Relaxed structures: F-43m InP(110) on Fm-3m GeTe(110)

1 cell of InP(110) on 1 of GeTe(110), with [1-10] along [1-10]; the film is strained by +1.0% and +1.0% in the plane and −0.7% along its normal. The learned potential PET-MAD placed the film on the substrate, for up to three pairs of terminations. DFT then relaxed up to 6 Å on each side of the interface, with the rest of the substrate held and the rest of the film rigid, and the same atoms of each slab alone.

The strained slab of F-43m InP(110) alone (11 In and 11 P atoms), relaxed in r2SCAN+rVV10:
22
Lattice="4.2036 0 0 0 5.9447 0 0 0 34.56" pbc="T T F"
P 1.512 5.715 6.73
In 3.613 4.491 7.388
In 1.512 1.102 8.924
P 3.614 2.57 9.026
In 3.612 4.088 11.106
P 1.51 5.568 11.054
In 1.506 1.096 13.146
P 3.609 2.567 13.146
In 3.608 4.068 15.213
P 1.507 5.539 15.213
In 1.506 1.096 17.28
P 3.609 2.567 17.281
In 3.608 4.068 19.348
P 1.507 5.539 19.348
In 1.506 1.096 21.415
P 3.609 2.567 21.415
In 3.613 4.09 23.446
P 1.513 5.57 23.506
P 3.62 2.572 25.53
In 1.519 1.115 25.621
In 3.615 4.487 27.165
P 1.516 5.708 27.814
